Relaxed structures from a DFT study of the bcc Mo(110) / 28.4 O atoms per nm² / fcc Cu(111) junction

They can include metastable forms and reference structures, such as a clean host or a free molecule. Learned potentials proposed many of the starting structures, and made any amorphous part.

The stack (Cu67Mo61O22), relaxed in r2SCAN under constraints:
150
Lattice="6.7783 0 0 -0.1807 11.4159 0 0 0 37" pbc="T T F"
Mo 2.149 0.519 6.5
Mo 6.446 1.557 6.5
Mo 3.964 2.595 6.5
Mo 1.483 3.632 6.5
Mo 5.78 4.67 6.5
Mo 3.299 5.708 6.5
Mo 0.818 6.746 6.5
Mo 5.115 7.784 6.5
Mo 2.633 8.821 6.5
Mo 0.152 9.859 6.5
Mo 4.449 10.897 6.5
Mo 0 0 8.729
Mo 4.297 1.038 8.729
Mo 1.816 2.076 8.729
Mo 6.113 3.113 8.729
Mo 3.632 4.151 8.729
Mo 1.15 5.189 8.729
Mo 5.447 6.227 8.729
Mo 2.966 7.265 8.729
Mo 0.485 8.302 8.729
Mo 4.782 9.34 8.729
Mo 2.301 10.378 8.729
Mo 3.298 5.707 10.945
Mo 2.628 8.832 10.947
Mo 4.445 10.901 10.944
Mo 2.154 0.526 10.96
Mo 6.442 1.557 10.96
Mo 3.966 2.598 10.961
Mo 1.483 3.631 10.952
Mo 5.78 4.662 10.958
Mo 0.816 6.745 10.953
Mo 5.115 7.784 10.951
Mo 0.155 9.864 10.95
Mo 4.802 9.356 13.147
Mo 0.031 0.011 13.204
Mo 4.329 1.041 13.222
Mo 1.836 2.061 13.208
Mo 6.145 3.107 13.221
Mo 3.673 4.137 13.198
Mo 1.173 5.197 13.183
Mo 5.496 6.227 13.188
Mo 2.982 7.276 13.165
Mo 0.532 8.312 13.191
Mo 2.321 10.373 13.206
Mo 3.472 5.83 15.292
Mo 5.256 7.959 15.292
Mo 1.636 3.686 15.404
Mo 0.949 6.718 15.445
Mo 0.287 9.935 15.433
Mo 4.564 10.92 15.368
Mo 2.258 0.586 15.469
Mo 6.566 1.631 15.533
Mo 4.105 2.564 15.477
Mo 5.918 4.539 15.463
Mo 2.759 8.817 15.468
O 3.81 0.771 16.748
O 0.67 5.018 16.734
O 5.015 6.242 16.706
O 2.492 7.09 16.737
O -0.04 8.211 16.674
O 6.04 11.237 16.745
O 1.351 2.048 16.775
O 3.144 4.261 16.752
O 1.79 10.267 16.812
O 5.515 2.971 16.863
O 4.271 9.159 16.867
Mo 1.687 3.717 18.182
Mo 3.582 6.06 18.181
Mo 5.447 7.696 18.242
Mo 4.619 10.873 18.289
Mo 1.892 10.411 18.801
O 3.041 2.733 18.945
O 5.231 1.049 18.984
Mo 5.052 2.942 19.142
O 0.167 3.296 19.102
O 4.64 4.802 19.057
O 5.66 9.499 19.148
O 2.027 5.325 19.22
O 6.491 6.787 19.289
O 1.137 0.345 19.432
O 3.827 7.532 19.395
O 1.52 8.868 19.514
O 3.417 10.73 19.858
Cu 2.808 2.833 21.113
Cu 5.918 9.011 21.143
Cu 0.826 1.16 21.175
Cu 0.23 3.635 21.173
Cu 4.601 4.611 21.194
Cu 2.101 5.385 21.169
Cu 6.476 6.295 21.164
Cu 1.571 7.997 21.231
Cu 3.984 7.193 21.286
Cu 3.333 0.355 21.42
Cu 5.161 1.998 21.433
Cu 2.185 1.542 23.217
Cu 1.69 4.009 23.176
Cu 6.044 4.85 23.202
Cu 3.578 5.675 23.208
Cu 1.142 6.489 23.191
Cu 5.467 7.325 23.191
Cu 0.536 8.932 23.232
Cu 4.877 9.734 23.224
Cu 0.024 11.325 23.209
Cu 6.604 2.352 23.291
Cu 4.103 3.221 23.266
Cu 2.988 8.124 23.286
Cu 2.445 10.511 23.327
Cu 4.605 0.728 23.399
Cu 0.747 1.321 25.33
Cu 5.095 2.169 25.337
Cu 2.641 2.968 25.302
Cu 0.229 3.79 25.3
Cu 4.566 4.606 25.3
Cu 2.128 5.414 25.289
Cu 6.472 6.233 25.289
Cu 4.037 7.039 25.311
Cu 1.583 7.855 25.318
Cu 5.928 8.663 25.314
Cu 3.508 9.487 25.331
Cu 1.049 10.291 25.325
Cu 5.43 11.102 25.346
Cu 3.149 0.521 25.356
Cu 1.742 0.279 27.373
Cu 6.086 1.094 27.373
Cu 3.653 1.91 27.373
Cu 1.219 2.725 27.373
Cu 5.563 3.541 27.373
Cu 3.13 4.356 27.373
Cu 0.696 5.172 27.373
Cu 5.041 5.987 27.373
Cu 2.607 6.802 27.373
Cu 0.173 7.618 27.373
Cu 4.518 8.433 27.373
Cu 2.084 9.249 27.373
Cu 6.429 10.064 27.373
Cu 3.995 10.88 27.373
Cu 0.311 0.044 29.438
Cu 4.655 0.86 29.438
Cu 2.222 1.675 29.438
Cu 6.566 2.491 29.438
Cu 4.133 3.306 29.438
Cu 1.699 4.121 29.438
Cu 6.043 4.937 29.438
Cu 3.61 5.752 29.438
Cu 1.176 6.568 29.438
Cu 5.521 7.383 29.438
Cu 3.087 8.199 29.438
Cu 0.653 9.014 29.438
Cu 4.998 9.829 29.438
Cu 2.564 10.645 29.438

The stack (Cu66Mo61O22), relaxed in r2SCAN under constraints:
149
Lattice="6.7783 0 0 -0.1807 11.4159 0 0 0 37" pbc="T T F"
Mo 2.149 0.519 6.5
Mo 6.446 1.557 6.5
Mo 3.964 2.595 6.5
Mo 1.483 3.632 6.5
Mo 5.78 4.67 6.5
Mo 3.299 5.708 6.5
Mo 0.818 6.746 6.5
Mo 5.115 7.784 6.5
Mo 2.633 8.821 6.5
Mo 0.152 9.859 6.5
Mo 4.449 10.897 6.5
Mo 0 0 8.729
Mo 4.297 1.038 8.729
Mo 1.816 2.076 8.729
Mo 6.113 3.113 8.729
Mo 3.632 4.151 8.729
Mo 1.15 5.189 8.729
Mo 5.447 6.227 8.729
Mo 2.966 7.265 8.729
Mo 0.485 8.302 8.729
Mo 4.782 9.34 8.729
Mo 2.301 10.378 8.729
Mo 2.149 0.52 10.946
Mo 0.822 6.742 10.943
Mo 5.112 7.779 10.949
Mo 2.639 8.812 10.946
Mo 0.152 9.859 10.949
Mo 6.445 1.564 10.96
Mo 3.964 2.596 10.953
Mo 1.481 3.629 10.963
Mo 5.782 4.668 10.959
Mo 3.296 5.702 10.959
Mo 4.45 10.898 10.952
Mo 0.466 8.29 13.144
Mo 6.725 0 13.189
Mo 4.27 1.029 13.188
Mo 1.773 2.086 13.204
Mo 6.081 3.116 13.223
Mo 3.61 4.166 13.211
Mo 1.12 5.181 13.215
Mo 5.416 6.214 13.204
Mo 2.947 7.269 13.204
Mo 4.736 9.332 13.187
Mo 2.284 10.37 13.167
Mo 1.968 0.393 15.308
Mo 0.007 9.688 15.286
Mo 3.806 2.534 15.406
Mo 0.704 6.724 15.354
Mo 4.978 7.706 15.431
Mo 6.304 1.682 15.471
Mo 1.339 3.661 15.477
Mo 5.658 4.589 15.529
Mo 3.189 5.645 15.471
Mo 2.523 8.83 15.456
Mo 4.313 10.93 15.454
O 4.774 1.216 16.749
O 6.005 6.369 16.709
O 5.301 9.446 16.67
O 0.244 11.37 16.743
O 2.297 1.967 16.753
O 4.088 4.172 16.773
O 1.637 5.472 16.755
O 3.492 7.39 16.825
O 1.014 8.46 16.788
O 2.768 10.563 16.761
O 6.707 3.254 16.863
Mo 1.846 0.14 18.222
Mo 3.734 2.514 18.197
Mo 0.652 6.753 18.277
Mo 6.517 9.966 18.276
Mo 3.397 7.288 18.825
O 2.387 3.512 18.948
O 6.326 8.099 18.88
O 0.789 1.428 19.038
O 0.179 5.178 18.995
O 5.259 2.94 19.11
Mo 0.377 3.283 19.143
O 3.387 0.917 19.258
O 5.514 10.846 19.371
O 4.308 5.931 19.47
O 1.355 10.121 19.47
O 3.715 8.819 19.586
O 1.839 6.91 19.832
Cu 2.586 3.47 21.141
Cu 5.658 0.051 21.215
Cu 3.268 0.956 21.213
Cu 5.161 2.679 21.18
Cu 4.576 5.188 21.247
Cu 0.758 1.71 21.25
Cu 3.596 9.767 21.25
Cu 1.181 10.599 21.332
Cu 0.229 4.297 21.431
Cu 2.087 5.944 21.452
Cu 4.674 1.187 23.223
Cu 2.233 1.998 23.238
Cu 4.112 3.661 23.186
Cu 2.592 10.941 23.249
Cu 0.31 0.326 23.253
Cu 6.555 2.804 23.309
Cu 1.7 4.471 23.344
Cu 5.98 5.311 23.336
Cu 3.586 6.103 23.335
Cu 5.456 7.719 23.269
Cu 3.017 8.492 23.266
Cu 0.608 9.312 23.317
Cu 4.977 10.127 23.257
Cu 1.083 6.911 23.375
Cu 1.731 0.608 25.323
Cu 6.07 1.416 25.335
Cu 3.642 2.241 25.307
Cu 1.209 3.043 25.341
Cu 5.532 3.861 25.344
Cu 4.477 8.775 25.338
Cu 3.973 11.224 25.339
Cu 3.124 4.67 25.367
Cu 0.662 5.487 25.382
Cu 5.006 6.328 25.374
Cu 2.574 7.135 25.366
Cu 0.122 7.958 25.366
Cu 2.058 9.588 25.351
Cu 6.393 10.402 25.35
Cu 5.575 0.034 27.404
Cu 3.141 0.849 27.404
Cu 0.707 1.665 27.404
Cu 5.052 2.48 27.404
Cu 2.618 3.296 27.404
Cu 0.184 4.111 27.404
Cu 4.529 4.926 27.404
Cu 2.095 5.742 27.404
Cu 6.44 6.557 27.404
Cu 4.006 7.373 27.404
Cu 1.572 8.188 27.404
Cu 5.917 9.003 27.404
Cu 3.483 9.819 27.404
Cu 1.049 10.634 27.404
Cu 0.227 0.269 29.469
Cu 4.572 1.084 29.469
Cu 2.138 1.899 29.469
Cu 6.483 2.715 29.469
Cu 4.049 3.53 29.469
Cu 1.615 4.346 29.469
Cu 5.96 5.161 29.469
Cu 3.526 5.976 29.469
Cu 1.092 6.792 29.469
Cu 5.437 7.607 29.469
Cu 3.003 8.423 29.469
Cu 0.569 9.238 29.469
Cu 4.914 10.054 29.469
Cu 2.48 10.869 29.469

The stack (Cu70Mo62O22, net moment 1.3 μB), relaxed in r2SCAN under constraints:
154
Lattice="6.7783 0 0 -0.1807 11.4159 0 0 0 37" pbc="T T F"
Mo 2.149 0.519 6.5
Mo 6.446 1.557 6.5
Mo 3.964 2.595 6.5
Mo 1.483 3.632 6.5
Mo 5.78 4.67 6.5
Mo 3.299 5.708 6.5
Mo 0.818 6.746 6.5
Mo 5.115 7.784 6.5
Mo 2.633 8.821 6.5
Mo 0.152 9.859 6.5
Mo 4.449 10.897 6.5
Mo 0 0 8.729
Mo 4.297 1.038 8.729
Mo 1.816 2.076 8.729
Mo 6.113 3.113 8.729
Mo 3.632 4.151 8.729
Mo 1.15 5.189 8.729
Mo 5.447 6.227 8.729
Mo 2.966 7.265 8.729
Mo 0.485 8.302 8.729
Mo 4.782 9.34 8.729
Mo 2.301 10.378 8.729
Mo 6.454 1.556 10.947
Mo 3.959 2.589 10.949
Mo 1.486 3.631 10.945
Mo 5.784 4.676 10.934
Mo 2.142 0.508 10.954
Mo 3.308 5.71 10.951
Mo 0.827 6.75 10.955
Mo 5.117 7.787 10.967
Mo 2.633 8.822 10.961
Mo 0.15 9.854 10.963
Mo 4.448 10.894 10.952
Mo 0.044 -0.001 13.212
Mo 4.315 1.053 13.162
Mo 1.853 2.061 13.19
Mo 6.139 3.11 13.157
Mo 3.69 4.164 13.171
Mo 1.205 5.207 13.17
Mo 5.483 6.245 13.191
Mo 3.008 7.277 13.236
Mo 0.518 8.311 13.229
Mo 4.822 9.33 13.215
Mo 2.316 10.382 13.221
Mo 1.669 3.626 15.3
Mo 5.944 4.704 15.321
Mo 4.555 11.009 15.309
Mo 6.586 1.702 15.426
Mo 2.264 0.529 15.522
Mo 4.104 2.592 15.461
Mo 3.455 5.729 15.455
Mo 0.975 6.835 15.461
Mo 5.268 7.748 15.51
Mo 2.778 8.899 15.491
Mo 0.308 9.805 15.494
O 2.557 7.16 16.65
O 4.378 9.376 16.642
O 6.094 11.37 16.599
O 5.614 3.155 16.699
O 3.096 4.004 16.71
O 0.713 5.005 16.727
O 3.84 0.889 16.774
O 1.291 2.107 16.76
O 5.026 5.961 16.751
O -0.001 8.142 16.78
O 1.686 10.281 16.956
Mo 4.786 11.067 18.135
Mo 1.6 3.747 18.215
Mo 6.08 4.738 18.225
O 6.207 10.024 18.863
O 5.285 1.254 18.991
O 4.625 7.756 18.967
Mo 1.458 10.036 18.971
O 3.412 10.397 19.009
O -0.081 6.275 19.13
O 2.18 5.319 19.161
O 1.877 8.122 19.301
Mo 6.587 8.127 19.345
O 2.85 2.719 19.462
Mo 3.267 6.732 19.534
Mo 4.683 2.92 19.627
O 0.094 3.471 19.6
O 4.605 4.897 19.642
O 1.327 11.406 20.23
Cu 2.662 2.875 21.641
Cu 0.204 3.685 21.613
Cu 0.686 1.214 21.694
Cu 4.576 4.589 21.737
Cu 2.101 5.351 21.741
Cu 6.476 6.211 21.676
Cu 1.608 7.786 21.73
Cu 3.152 0.413 21.755
Cu 5.924 8.586 21.81
Cu 3.534 9.396 21.837
Cu 1.019 10.168 21.797
Cu 5.07 2.055 21.915
Cu 3.995 6.991 21.913
Cu 5.369 11.028 21.863
Cu 1.207 2.653 23.693
Cu 0.666 5.082 23.732
Cu 1.712 0.203 23.817
Cu 3.6 1.834 23.834
Cu 5.563 3.491 23.823
Cu 3.126 4.274 23.761
Cu 5.053 5.913 23.828
Cu 0.167 7.525 23.827
Cu 2.06 9.165 23.829
Cu 3.96 10.821 23.839
Cu 6.103 1.02 23.854
Cu 2.565 6.715 23.869
Cu 4.51 8.366 23.897
Cu 6.418 9.981 23.868
Cu 1.691 4.038 25.834
Cu 4.648 0.789 25.888
Cu 2.195 1.606 25.874
Cu 6.572 2.418 25.872
Cu 4.124 3.228 25.87
Cu 6.049 4.854 25.886
Cu 3.607 5.661 25.878
Cu 1.158 6.469 25.884
Cu 5.516 7.297 25.901
Cu 3.066 8.115 25.904
Cu 0.643 8.923 25.898
Cu 4.982 9.763 25.904
Cu 2.55 10.567 25.885
Cu 0.125 11.379 25.904
Cu 3.226 0.54 27.941
Cu 0.792 1.356 27.941
Cu 5.137 2.171 27.941
Cu 2.703 2.987 27.941
Cu 0.269 3.802 27.941
Cu 4.614 4.617 27.941
Cu 2.18 5.433 27.941
Cu 6.525 6.248 27.941
Cu 4.091 7.064 27.941
Cu 1.657 7.879 27.941
Cu 6.002 8.694 27.941
Cu 3.568 9.51 27.941
Cu 1.134 10.325 27.941
Cu 5.479 11.141 27.941
Cu 1.795 0.306 30.007
Cu 6.14 1.121 30.007
Cu 3.706 1.936 30.007
Cu 1.272 2.752 30.007
Cu 5.617 3.567 30.007
Cu 3.183 4.383 30.007
Cu 0.749 5.198 30.007
Cu 5.094 6.013 30.007
Cu 2.66 6.829 30.007
Cu 0.226 7.644 30.007
Cu 4.571 8.46 30.007
Cu 2.137 9.275 30.007
Cu 6.482 10.091 30.007
Cu 4.048 10.906 30.007

The stack (Cu70Mo61O22, net moment 2.7 μB), relaxed in r2SCAN under constraints:
153
Lattice="6.7783 0 0 -0.1807 11.4159 0 0 0 37" pbc="T T F"
Mo 2.149 0.519 6.5
Mo 6.446 1.557 6.5
Mo 3.964 2.595 6.5
Mo 1.483 3.632 6.5
Mo 5.78 4.67 6.5
Mo 3.299 5.708 6.5
Mo 0.818 6.746 6.5
Mo 5.115 7.784 6.5
Mo 2.633 8.821 6.5
Mo 0.152 9.859 6.5
Mo 4.449 10.897 6.5
Mo 0 0 8.729
Mo 4.297 1.038 8.729
Mo 1.816 2.076 8.729
Mo 6.113 3.113 8.729
Mo 3.632 4.151 8.729
Mo 1.15 5.189 8.729
Mo 5.447 6.227 8.729
Mo 2.966 7.265 8.729
Mo 0.485 8.302 8.729
Mo 4.782 9.34 8.729
Mo 2.301 10.378 8.729
Mo 3.307 5.703 10.949
Mo 5.109 7.782 10.949
Mo 2.634 8.821 10.948
Mo 0.155 9.859 10.95
Mo 4.453 10.897 10.948
Mo 2.148 0.519 10.957
Mo 6.442 1.556 10.951
Mo 3.967 2.592 10.958
Mo 1.489 3.634 10.951
Mo 5.78 4.671 10.954
Mo 0.817 6.746 10.955
Mo 4.266 1.058 13.199
Mo 1.789 2.063 13.176
Mo 6.067 3.106 13.203
Mo 3.608 4.159 13.224
Mo 1.123 5.196 13.177
Mo 5.417 6.23 13.207
Mo 2.945 7.255 13.19
Mo 0.433 8.302 13.187
Mo 4.76 9.336 13.179
Mo 2.252 10.377 13.19
Mo 6.562 11.408 13.209
Mo 1.358 3.559 15.307
Mo 2.49 8.694 15.307
Mo 5.628 4.698 15.433
Mo 0.673 6.69 15.427
Mo 4.286 10.834 15.368
Mo 1.999 0.563 15.458
Mo 6.279 1.421 15.471
Mo 3.841 2.531 15.493
Mo 3.166 5.699 15.483
Mo 4.993 7.79 15.493
Mo 0.006 9.871 15.474
O 6.598 3.183 16.616
O 0.514 0.109 16.712
O 1.617 5.198 16.676
O 5.93 6.377 16.66
O 1.006 8.392 16.674
O 4.752 0.976 16.769
O 2.271 2.284 16.761
O 3.433 7.483 16.78
O 5.215 9.569 16.75
O 2.766 10.437 16.769
O 4.227 4.277 16.868
Mo 1.2 3.58 18.087
Mo 2.432 8.816 18.186
Mo 4.05 10.728 18.354
O 6.655 4.837 18.787
Mo 4.548 4.413 18.875
O 2.724 4.108 19.029
O 2.977 0.374 19.14
O 0.77 2.045 19.07
O 1.204 9.878 19.058
O 1.844 7.184 19.259
O 5.654 11.18 19.387
Mo 0.9 0.236 19.461
O 4.667 6.068 19.586
Mo 0.098 6.642 19.575
O 6.103 8.174 19.55
O 3.763 9.208 19.555
O 5.031 3.107 20.005
Cu 1.891 7.42 21.54
Cu 3.772 9.1 21.518
Cu 5.688 10.801 21.494
Cu 3.364 0.167 21.56
Cu 5.336 1.772 21.633
Cu 4.311 6.574 21.558
Cu 6.22 8.306 21.591
Cu 1.334 9.938 21.618
Cu 2.367 4.972 21.729
Cu 1.01 0.951 21.826
Cu 2.859 2.566 21.762
Cu 0.5 3.378 21.805
Cu 4.814 4.164 21.786
Cu 0.013 5.8 21.869
Cu 4.777 8.034 23.605
Cu 2.362 8.848 23.609
Cu -0.106 9.69 23.633
Cu 4.265 10.475 23.575
Cu 6.308 0.702 23.722
Cu 3.92 1.489 23.693
Cu 2.878 6.424 23.661
Cu 0.449 7.281 23.732
Cu 1.48 2.312 23.813
Cu 5.822 3.138 23.779
Cu 3.381 3.959 23.77
Cu 0.966 4.772 23.824
Cu 5.278 5.597 23.755
Cu 1.85 11.268 23.755
Cu 3.361 7.806 25.737
Cu 5.265 9.431 25.727
Cu 4.909 0.441 25.768
Cu 2.5 1.259 25.795
Cu 0.039 2.084 25.807
Cu 4.387 2.895 25.789
Cu 1.962 3.718 25.824
Cu 6.294 4.543 25.813
Cu 3.859 5.365 25.79
Cu 1.449 6.194 25.778
Cu 5.781 7.002 25.761
Cu 0.934 8.643 25.758
Cu 2.857 10.224 25.75
Cu 0.389 11.057 25.761
Cu 3.494 0.224 27.833
Cu 1.061 1.039 27.833
Cu 5.405 1.855 27.833
Cu 2.971 2.67 27.833
Cu 0.538 3.486 27.833
Cu 4.882 4.301 27.833
Cu 2.449 5.117 27.833
Cu 0.015 5.932 27.833
Cu 4.359 6.747 27.833
Cu 1.926 7.563 27.833
Cu 6.27 8.378 27.833
Cu 3.836 9.194 27.833
Cu 1.403 10.009 27.833
Cu 5.747 10.824 27.833
Cu 6.408 0.805 29.898
Cu 3.974 1.62 29.898
Cu 1.541 2.436 29.898
Cu 5.885 3.251 29.898
Cu 3.451 4.066 29.898
Cu 1.018 4.882 29.898
Cu 5.362 5.697 29.898
Cu 2.929 6.513 29.898
Cu 0.495 7.328 29.898
Cu 4.839 8.143 29.898
Cu 2.406 8.959 29.898
Cu -0.028 9.774 29.898
Cu 4.316 10.59 29.898
Cu 1.883 11.405 29.898

The stack (Cu70Mo62O22, net moment 0.4 μB), relaxed in r2SCAN under constraints:
154
Lattice="6.7783 0 0 -0.1807 11.4159 0 0 0 37" pbc="T T F"
Mo 2.149 0.519 6.5
Mo 6.446 1.557 6.5
Mo 3.964 2.595 6.5
Mo 1.483 3.632 6.5
Mo 5.78 4.67 6.5
Mo 3.299 5.708 6.5
Mo 0.818 6.746 6.5
Mo 5.115 7.784 6.5
Mo 2.633 8.821 6.5
Mo 0.152 9.859 6.5
Mo 4.449 10.897 6.5
Mo 0 0 8.729
Mo 4.297 1.038 8.729
Mo 1.816 2.076 8.729
Mo 6.113 3.113 8.729
Mo 3.632 4.151 8.729
Mo 1.15 5.189 8.729
Mo 5.447 6.227 8.729
Mo 2.966 7.265 8.729
Mo 0.485 8.302 8.729
Mo 4.782 9.34 8.729
Mo 2.301 10.378 8.729
Mo 1.49 3.625 10.945
Mo 5.781 4.665 10.948
Mo 3.303 5.71 10.938
Mo 0.817 6.749 10.948
Mo 5.118 7.783 10.949
Mo 2.155 0.509 10.97
Mo 6.452 1.558 10.963
Mo 3.953 2.589 10.956
Mo 2.63 8.823 10.959
Mo 0.15 9.871 10.955
Mo 4.452 10.896 10.964
Mo 6.768 0 13.237
Mo 4.268 1.039 13.239
Mo 1.801 2.066 13.226
Mo 6.079 3.103 13.161
Mo 3.628 4.17 13.176
Mo 1.143 5.169 13.156
Mo 5.387 6.228 13.183
Mo 2.964 7.271 13.175
Mo 0.444 8.311 13.186
Mo 4.76 9.338 13.215
Mo 2.272 10.403 13.23
Mo 0.699 6.758 15.223
Mo 1.403 3.582 15.278
Mo 6.406 1.44 15.416
Mo 3.844 2.72 15.381
Mo 5.717 4.657 15.369
Mo 2.516 8.743 15.372
Mo 4.944 7.807 15.498
Mo 0.047 9.913 15.514
Mo 4.364 10.677 15.46
Mo 3.132 5.696 15.558
Mo 2.113 0.503 15.654
O 4.788 1.161 16.502
O 6.048 6.294 16.598
O 6.716 3.317 16.659
O 4.261 4.332 16.745
O 0.974 8.298 16.697
O 3.412 7.467 16.833
O 0.514 0.144 16.898
O 2.391 2.315 16.897
O 5.37 9.409 16.852
O 2.863 10.35 16.893
O 2.004 5.072 17.395
Mo 3.6 0.883 18.066
Mo 0.596 6.649 18.159
Mo 2.202 8.484 18.332
Mo 0.889 3.598 18.487
Mo 3.391 4.152 18.603
O 4.27 2.52 18.811
O 4.866 11.333 18.83
O 6.028 7.612 18.946
O 0.108 2.074 19.037
O 0.839 9.625 19.001
Mo 0.296 0.095 19.121
O 2.245 0.472 19.117
Mo 5.517 9.437 19.141
O 0.068 5.018 19.338
O 3.649 8.955 19.507
O 1.884 7.053 19.592
O 4.026 5.388 19.651
O 2.171 3.448 20.061
Cu 6.637 5.428 21.464
Cu 4.198 6.231 21.475
Cu 1.747 7.125 21.534
Cu 6.097 7.924 21.511
Cu 3.722 8.788 21.476
Cu 5.264 1.378 21.614
Cu 2.827 2.204 21.606
Cu 1.217 9.59 21.551
Cu 5.65 10.399 21.592
Cu 3.159 11.212 21.644
Cu 0.905 0.578 21.675
Cu 0.356 2.974 21.69
Cu 4.767 3.806 21.698
Cu 2.257 4.644 21.712
Cu 5.628 6.513 23.529
Cu 3.213 7.334 23.533
Cu 1.276 5.733 23.611
Cu 0.764 8.152 23.581
Cu 5.105 8.96 23.593
Cu 2.68 9.757 23.588
Cu 2.349 0.818 23.664
Cu 6.687 1.621 23.696
Cu 4.247 2.434 23.654
Cu 1.82 3.253 23.703
Cu 6.181 4.093 23.656
Cu 3.722 4.908 23.657
Cu 0.26 10.584 23.689
Cu 4.604 11.397 23.656
Cu 6.204 0.232 25.713
Cu 3.781 1.05 25.707
Cu 1.347 1.863 25.725
Cu 5.683 2.692 25.707
Cu 3.261 3.505 25.711
Cu 0.816 4.328 25.709
Cu 5.163 5.143 25.689
Cu 2.718 5.957 25.687
Cu 0.277 6.767 25.666
Cu 4.628 7.567 25.657
Cu 2.2 8.38 25.668
Cu 6.54 9.19 25.686
Cu 4.105 10.008 25.686
Cu 1.699 10.825 25.699
Cu 0.858 0.478 27.75
Cu 5.203 1.293 27.75
Cu 2.769 2.108 27.75
Cu 0.335 2.924 27.75
Cu 4.68 3.739 27.75
Cu 2.246 4.555 27.75
Cu 6.591 5.37 27.75
Cu 4.157 6.185 27.75
Cu 1.723 7.001 27.75
Cu 6.068 7.816 27.75
Cu 3.634 8.632 27.75
Cu 1.2 9.447 27.75
Cu 5.545 10.263 27.75
Cu 3.111 11.078 27.75
Cu 2.289 0.712 29.815
Cu 6.633 1.528 29.815
Cu 4.2 2.343 29.815
Cu 1.766 3.158 29.815
Cu 6.111 3.974 29.815
Cu 3.677 4.789 29.815
Cu 1.243 5.605 29.815
Cu 5.588 6.42 29.815
Cu 3.154 7.236 29.815
Cu 0.72 8.051 29.815
Cu 5.065 8.866 29.815
Cu 2.631 9.682 29.815
Cu 0.197 10.497 29.815
Cu 4.542 11.313 29.815

One of the parted halves (Mo61O22), relaxed in r2SCAN with the first 22 atoms held:
83
Lattice="6.7783 0 0 -0.1807 11.4159 0 0 0 37" pbc="T T F"
Mo 2.149 0.519 6.5
Mo 6.446 1.557 6.5
Mo 3.964 2.595 6.5
Mo 1.483 3.632 6.5
Mo 5.78 4.67 6.5
Mo 3.299 5.708 6.5
Mo 0.818 6.746 6.5
Mo 5.115 7.784 6.5
Mo 2.633 8.821 6.5
Mo 0.152 9.859 6.5
Mo 4.449 10.897 6.5
Mo 0 0 8.729
Mo 4.297 1.038 8.729
Mo 1.816 2.076 8.729
Mo 6.113 3.113 8.729
Mo 3.632 4.151 8.729
Mo 1.15 5.189 8.729
Mo 5.447 6.227 8.729
Mo 2.966 7.265 8.729
Mo 0.485 8.302 8.729
Mo 4.782 9.34 8.729
Mo 2.301 10.378 8.729
Mo 6.444 1.554 10.94
Mo 1.478 3.633 10.945
Mo 4.452 10.902 10.948
Mo 2.14 0.514 10.957
Mo 3.969 2.603 10.958
Mo 5.784 4.678 10.953
Mo 3.301 5.708 10.95
Mo 0.825 6.75 10.958
Mo 5.112 7.786 10.966
Mo 2.634 8.817 10.96
Mo 0.148 9.853 10.961
Mo 4.265 1.039 13.18
Mo 1.788 2.069 13.174
Mo 6.067 3.111 13.207
Mo 3.609 4.154 13.187
Mo 1.128 5.208 13.167
Mo 5.405 6.214 13.186
Mo 2.932 7.263 13.239
Mo 0.467 8.302 13.217
Mo 4.746 9.295 13.206
Mo 2.275 10.362 13.195
Mo 6.581 11.392 13.214
Mo 1.398 3.589 15.312
Mo 4.3 10.879 15.334
Mo 6.313 1.438 15.44
Mo 5.688 4.628 15.373
Mo 0.62 6.617 15.418
Mo 5.058 7.815 15.412
Mo 0.036 9.936 15.409
Mo 2.038 0.548 15.457
Mo 3.844 2.56 15.453
Mo 3.252 5.7 15.483
Mo 2.465 8.736 15.484
O 6.662 3.161 16.607
O 1.612 5.223 16.622
O 4.745 1.048 16.716
O 2.271 2.335 16.716
O 3.557 7.37 16.66
O 5.289 9.592 16.701
O 2.838 10.466 16.691
O 4.303 4.263 16.84
O 0.608 0.236 16.855
O 1.004 8.138 16.976
Mo 1.042 3.396 18.32
Mo 4.091 10.986 18.259
O 6.484 4.584 18.695
Mo 0.834 8.285 18.807
O 2.851 0.508 18.875
Mo 0.879 0.624 18.889
O 2.578 4.095 18.867
Mo 4.527 4.268 18.874
O 5.793 0.243 19.009
O 0.908 10.018 19.093
O 3.922 9.411 19.211
O 6.022 7.757 19.393
O 2.166 7.516 19.728
O 0.817 2.245 19.794
O 4.748 2.869 19.755
O 4.329 5.825 19.842
Mo 4.131 7.694 20.053
O 4.251 7.986 21.681
